Crystal record: La4PdPtSi6 (C2)

La4PdPtSi6 was derived from La2PdSi3 (Imm2; itself a constructed crystal) by replacing 50% of the Pd by Pt in an ordered pattern.

How was it computed?
We optimised the atoms and lattice with plane-wave r2SCAN in our DFT code, keeping the symmetry. For comparison we relaxed it with the hybrid HSE06 (our DFT code), PBEsol (our DFT code) and the machine-learned potential MACE-MPA-0.

Computing times, on virtual CPUs of a shared AMD EPYC server
Method | k-points | One run
r2SCAN (our DFT code) | 5×5×5 | 2.1 min on 1 CPU
PBEsol (our DFT code) | 5×5×5 | 63 s on 1 CPU
SCAN (VASP) | 5×5×5 | not given
OFR2 (VASP) | 5×5×5 | not given
HSEsol (our DFT code) | 5×5×5 | 88 s on 6 CPUs
HSE06 (our DFT code) | 5×5×5 | 1.7 min on 6 CPUs
MACE-MPA-0 | n/a | under 1 s on 1 CPU
One run is the wall time to compute the 12-atom cell from scratch, at fixed geometry with those k-points, plus any analysis of its bands, orbitals and charges, which differs between methods.

HSE06 tends to make a metal's bands too wide and its moments too large, so a GGA is often nearer to measurement. The density of states is a broadened average over interpolated bands, and can be 20% or more from the value at the Fermi level itself.

Where are the atoms?
The crystal is monoclinic (C2). Its primitive cell in extended XYZ format, in Å:
12
Lattice="4.1888 4.3381 0 -4.1874 4.3368 0 -2.0944 -2.169 7.2224" pbc="T T T"
Si 0.001 4.337 6.06
Si 0 0 6.075
Si 2.097 4.316 2.441
Si -2.096 4.359 2.441
Si -2.092 -0.011 4.818
Si -2.095 4.348 4.818
Pt 2.094 2.169 1.244
Pd -2.094 2.168 1.254
La 0 0 0.023
La 0.001 4.337 0.022
La -0.006 2.172 3.672
La -4.181 2.165 3.672

What is known of its stability?
At 0 K, r2SCAN finds no imaginary vibration at the zone centre.

What does the calculation predict?
Property | r2SCAN | HSE06 | PBEsol | MACE-MPA-0
Formation energy (eV/atom) | −0.997 | −1.038 | −0.964 | −0.950
Volume per atom (Å³) | 21.87 | 21.62 | 21.15 | 21.85
Bulk modulus (GPa) | n/a | 101 | 103 | 88
Density of states within 0.4 eV of E_F (states/eV per atom) | 0.44 | 0.35 | 0.50 | n/a
Shear modulus (GPa) | n/a | 58 | 54 | 49
Debye temperature from elasticity (K) | n/a | 354 | 340 | 324

It has no band gap in r2SCAN, and the states at the Fermi level are mainly La d and Si p. It has none in HSEsol or HSE06 either. PBEsol in the program GPAW has no result, as it didn't converge within the allowed steps.